Relaxed structures from a DFT study of RhAl (Pm-3m); in shear on (112) along [-1-11]

They can include metastable forms, forms that only their symmetry keeps from distorting, and reference structures, such as a clean host or a free molecule. Many lattices were held, and may come from another functional.

The crystal (RhAl), relaxed in r2SCAN with its shear strain held at 1.4% and its other strains free:
{"group": "C2/m", "cell": {"a": 4.182, "b": 4.208, "c": 2.997, "beta": 90.23}, "sites": [["Al", "2d", 0, 0.5, 0.5], ["Rh", "2a", 0, 0, 0]]}

The crystal (RhAl), relaxed in r2SCAN with its shear strain held at 3.5% and its other strains free:
{"group": "C2/m", "cell": {"a": 4.144, "b": 4.2, "c": 3.033, "beta": 90.45}, "sites": [["Al", "2d", 0, 0.5, 0.5], ["Rh", "2a", 0, 0, 0]]}

The crystal (RhAl), relaxed in r2SCAN with its shear strain held at 7% and its other strains free:
{"group": "C2/m", "cell": {"a": 4.088, "b": 4.176, "c": 3.1, "beta": 90.57}, "sites": [["Al", "2d", 0, 0.5, 0.5], ["Rh", "2a", 0, 0, 0]]}

The crystal (RhAl), relaxed in r2SCAN with its shear strain held at 10.5% and its other strains free:
{"group": "C2/m", "cell": {"a": 4.032, "b": 4.154, "c": 3.167, "beta": 90.66}, "sites": [["Al", "2d", 0, 0.5, 0.5], ["Rh", "2a", 0, 0, 0]]}

The crystal (RhAl), relaxed in r2SCAN with its shear strain held at 14% and its other strains free:
{"group": "C2/m", "cell": {"a": 3.974, "b": 4.142, "c": 3.232, "beta": 90.73}, "sites": [["Al", "2d", 0, 0.5, 0.5], ["Rh", "2a", 0, 0, 0]]}

The crystal (RhAl), relaxed in r2SCAN with its shear strain held at 17.5% and its other strains free:
{"group": "C2/m", "cell": {"a": 3.915, "b": 4.137, "c": 3.297, "beta": 90.7}, "sites": [["Al", "2d", 0, 0.5, 0.5], ["Rh", "2a", 0, 0, 0]]}

The crystal (RhAl), relaxed in r2SCAN with its shear strain held at 21% and its other strains free:
{"group": "C2/m", "cell": {"a": 3.855, "b": 4.135, "c": 3.361, "beta": 90.63}, "sites": [["Al", "2d", 0, 0.5, 0.5], ["Rh", "2a", 0, 0, 0]]}

The crystal (RhAl), relaxed in r2SCAN with its shear strain held at 24.5% and its other strains free:
{"group": "C2/m", "cell": {"a": 3.793, "b": 4.142, "c": 3.423, "beta": 90.52}, "sites": [["Al", "2d", 0, 0.5, 0.5], ["Rh", "2a", 0, 0, 0]]}

The crystal (RhAl), relaxed in r2SCAN with its shear strain held at 28% and its other strains free:
{"group": "C2/m", "cell": {"a": 3.728, "b": 4.158, "c": 3.483, "beta": 90.36}, "sites": [["Al", "2d", 0, 0.5, 0.5], ["Rh", "2a", 0, 0, 0]]}

The crystal (RhAl), relaxed in r2SCAN with its shear strain held at 35% and its other strains free:
{"group": "Cmmm", "cell": {"a": 3.585, "b": 4.225, "c": 3.592}, "sites": [["Al", "2c", 0, 0.5, 0.5], ["Rh", "2a", 0, 0, 0]]}

The crystal (RhAl), relaxed in r2SCAN with its shear strain held at 38.5% and its other strains free:
{"group": "C2/m", "cell": {"a": 3.514, "b": 4.265, "c": 3.645, "beta": 90.18}, "sites": [["Al", "2d", 0, 0.5, 0.5], ["Rh", "2a", 0, 0, 0]]}

The crystal (RhAl), relaxed in r2SCAN with its shear strain held at 31.5% and its other strains free:
{"group": "C2/m", "cell": {"a": 3.657, "b": 4.188, "c": 3.539, "beta": 90.18}, "sites": [["Al", "2d", 0, 0.5, 0.5], ["Rh", "2a", 0, 0, 0]]}

The crystal (RhAl), relaxed in PBEsol with its shear strain held at 1.4% and its other strains free:
{"group": "C2/m", "cell": {"a": 4.178, "b": 4.201, "c": 2.994, "beta": 90.21}, "sites": [["Al", "2d", 0, 0.5, 0.5], ["Rh", "2a", 0, 0, 0]]}

The crystal (RhAl), relaxed in PBEsol with its shear strain held at 3.5% and its other strains free:
{"group": "C2/m", "cell": {"a": 4.141, "b": 4.191, "c": 3.031, "beta": 90.4}, "sites": [["Al", "2d", 0, 0.5, 0.5], ["Rh", "2a", 0, 0, 0]]}

The crystal (RhAl), relaxed in PBEsol with its shear strain held at 7% and its other strains free:
{"group": "C2/m", "cell": {"a": 4.086, "b": 4.163, "c": 3.099, "beta": 90.5}, "sites": [["Al", "2d", 0, 0.5, 0.5], ["Rh", "2a", 0, 0, 0]]}

The crystal (RhAl), relaxed in PBEsol with its shear strain held at 10.5% and its other strains free:
{"group": "C2/m", "cell": {"a": 4.03, "b": 4.141, "c": 3.166, "beta": 90.6}, "sites": [["Al", "2d", 0, 0.5, 0.5], ["Rh", "2a", 0, 0, 0]]}

The crystal (RhAl), relaxed in PBEsol with its shear strain held at 14% and its other strains free:
{"group": "C2/m", "cell": {"a": 3.972, "b": 4.129, "c": 3.231, "beta": 90.66}, "sites": [["Al", "2d", 0, 0.5, 0.5], ["Rh", "2a", 0, 0, 0]]}

The crystal (RhAl), relaxed in PBEsol with its shear strain held at 17.5% and its other strains free:
{"group": "C2/m", "cell": {"a": 3.913, "b": 4.122, "c": 3.295, "beta": 90.66}, "sites": [["Al", "2d", 0, 0.5, 0.5], ["Rh", "2a", 0, 0, 0]]}

The crystal (RhAl), relaxed in PBEsol with its shear strain held at 21% and its other strains free:
{"group": "C2/m", "cell": {"a": 3.854, "b": 4.12, "c": 3.359, "beta": 90.6}, "sites": [["Al", "2d", 0, 0.5, 0.5], ["Rh", "2a", 0, 0, 0]]}

The crystal (RhAl), relaxed in PBEsol with its shear strain held at 24.5% and its other strains free:
{"group": "C2/m", "cell": {"a": 3.791, "b": 4.127, "c": 3.421, "beta": 90.49}, "sites": [["Al", "2d", 0, 0.5, 0.5], ["Rh", "2a", 0, 0, 0]]}

The crystal (RhAl), relaxed in PBEsol with its shear strain held at 28% and its other strains free:
{"group": "C2/m", "cell": {"a": 3.726, "b": 4.143, "c": 3.481, "beta": 90.35}, "sites": [["Al", "2d", 0, 0.5, 0.5], ["Rh", "2a", 0, 0, 0]]}

The crystal (RhAl), relaxed in PBEsol with its shear strain held at 35% and its other strains free:
{"group": "Cmmm", "cell": {"a": 3.584, "b": 4.21, "c": 3.59}, "sites": [["Al", "2c", 0, 0.5, 0.5], ["Rh", "2a", 0, 0, 0]]}

The crystal (RhAl), relaxed in PBEsol with its shear strain held at 38.5% and its other strains free:
{"group": "C2/m", "cell": {"a": 3.511, "b": 4.251, "c": 3.642, "beta": 90.17}, "sites": [["Al", "2d", 0, 0.5, 0.5], ["Rh", "2a", 0, 0, 0]]}

The crystal (RhAl), relaxed in PBEsol with its shear strain held at 42% and its other strains free:
{"group": "C2/m", "cell": {"a": 3.436, "b": 4.3, "c": 3.692, "beta": 90.35}, "sites": [["Al", "2d", 0, 0.5, 0.5], ["Rh", "2a", 0, 0, 0]]}

The crystal (RhAl), relaxed in PBEsol with its shear strain held at 31.5% and its other strains free:
{"group": "C2/m", "cell": {"a": 3.656, "b": 4.172, "c": 3.536, "beta": 90.18}, "sites": [["Al", "2d", 0, 0.5, 0.5], ["Rh", "2a", 0, 0, 0]]}

The crystal (RhAl), relaxed in PBEsol with its shear strain held at 33.11% and its other strains free:
{"group": "C2/m", "cell": {"a": 3.623, "b": 4.189, "c": 3.561, "beta": 90.09}, "sites": [["Al", "2d", 0, 0.5, 0.5], ["Rh", "2a", 0, 0, 0]]}

The crystal (RhAl), relaxed in RPBE with its shear strain held at 1.4% and its other strains free:
{"group": "C2/m", "cell": {"a": 4.243, "b": 4.265, "c": 3.041, "beta": 90.2}, "sites": [["Al", "2d", 0, 0.5, 0.5], ["Rh", "2a", 0, 0, 0]]}

The crystal (RhAl), relaxed in RPBE with its shear strain held at 3.5% and its other strains free:
{"group": "C2/m", "cell": {"a": 4.206, "b": 4.254, "c": 3.079, "beta": 90.38}, "sites": [["Al", "2d", 0, 0.5, 0.5], ["Rh", "2a", 0, 0, 0]]}

The crystal (RhAl), relaxed in RPBE with its shear strain held at 7% and its other strains free:
{"group": "C2/m", "cell": {"a": 4.15, "b": 4.227, "c": 3.147, "beta": 90.5}, "sites": [["Al", "2d", 0, 0.5, 0.5], ["Rh", "2a", 0, 0, 0]]}

The crystal (RhAl), relaxed in RPBE with its shear strain held at 10.5% and its other strains free:
{"group": "C2/m", "cell": {"a": 4.093, "b": 4.207, "c": 3.215, "beta": 90.62}, "sites": [["Al", "2d", 0, 0.5, 0.5], ["Rh", "2a", 0, 0, 0]]}

The crystal (RhAl), relaxed in RPBE with its shear strain held at 14% and its other strains free:
{"group": "C2/m", "cell": {"a": 4.033, "b": 4.194, "c": 3.281, "beta": 90.68}, "sites": [["Al", "2d", 0, 0.5, 0.5], ["Rh", "2a", 0, 0, 0]]}

The crystal (RhAl), relaxed in RPBE with its shear strain held at 17.5% and its other strains free:
{"group": "C2/m", "cell": {"a": 3.973, "b": 4.189, "c": 3.346, "beta": 90.67}, "sites": [["Al", "2d", 0, 0.5, 0.5], ["Rh", "2a", 0, 0, 0]]}

The crystal (RhAl), relaxed in RPBE with its shear strain held at 21% and its other strains free:
{"group": "C2/m", "cell": {"a": 3.912, "b": 4.188, "c": 3.411, "beta": 90.62}, "sites": [["Al", "2d", 0, 0.5, 0.5], ["Rh", "2a", 0, 0, 0]]}

The crystal (RhAl), relaxed in RPBE with its shear strain held at 24.5% and its other strains free:
{"group": "C2/m", "cell": {"a": 3.848, "b": 4.196, "c": 3.473, "beta": 90.51}, "sites": [["Al", "2d", 0, 0.5, 0.5], ["Rh", "2a", 0, 0, 0]]}

The crystal (RhAl), relaxed in RPBE with its shear strain held at 28% and its other strains free:
{"group": "C2/m", "cell": {"a": 3.782, "b": 4.214, "c": 3.533, "beta": 90.36}, "sites": [["Al", "2d", 0, 0.5, 0.5], ["Rh", "2a", 0, 0, 0]]}

The crystal (RhAl), relaxed in RPBE with its shear strain held at 35% and its other strains free:
{"group": "Cmmm", "cell": {"a": 3.637, "b": 4.285, "c": 3.644}, "sites": [["Al", "2c", 0, 0.5, 0.5], ["Rh", "2a", 0, 0, 0]]}

The crystal (RhAl), relaxed in RPBE with its shear strain held at 38.5% and its other strains free:
{"group": "C2/m", "cell": {"a": 3.563, "b": 4.328, "c": 3.697, "beta": 90.18}, "sites": [["Al", "2d", 0, 0.5, 0.5], ["Rh", "2a", 0, 0, 0]]}

The crystal (RhAl), relaxed in RPBE with its shear strain held at 42% and its other strains free:
{"group": "C2/m", "cell": {"a": 3.487, "b": 4.379, "c": 3.748, "beta": 90.36}, "sites": [["Al", "2d", 0, 0.5, 0.5], ["Rh", "2a", 0, 0, 0]]}

The crystal (RhAl), relaxed in RPBE with its shear strain held at 31.5% and its other strains free:
{"group": "C2/m", "cell": {"a": 3.71, "b": 4.246, "c": 3.589, "beta": 90.18}, "sites": [["Al", "2d", 0, 0.5, 0.5], ["Rh", "2a", 0, 0, 0]]}
